Relaxed crystal structures

CaBe2Ge2 (P-3m1), relaxed in r2SCAN:
{"group": "P-3m1", "cell": {"a": 3.975, "c": 6.562}, "sites": [["Ca", "1a", 0, 0, 0], ["Be", "2d", "1/3", "2/3", 0.3317], ["Ge", "2d", "1/3", "2/3", 0.6962]]}

Ni2AlGe2 (P-3m1), relaxed in r2SCAN:
{"group": "P-3m1", "cell": {"a": 4.064, "c": 4.843}, "sites": [["Al", "1a", 0, 0, 0], ["Ni", "2d", "1/3", "2/3", 0.1688], ["Ge", "2d", "1/3", "2/3", 0.664]]}

CaNi2Ge2 (P-3m1), relaxed in r2SCAN:
{"group": "P-3m1", "cell": {"a": 3.925, "c": 6.852}, "sites": [["Ca", "1a", 0, 0, 0], ["Ni", "2d", "1/3", "2/3", 0.3716], ["Ge", "2d", "1/3", "2/3", 0.705]]}
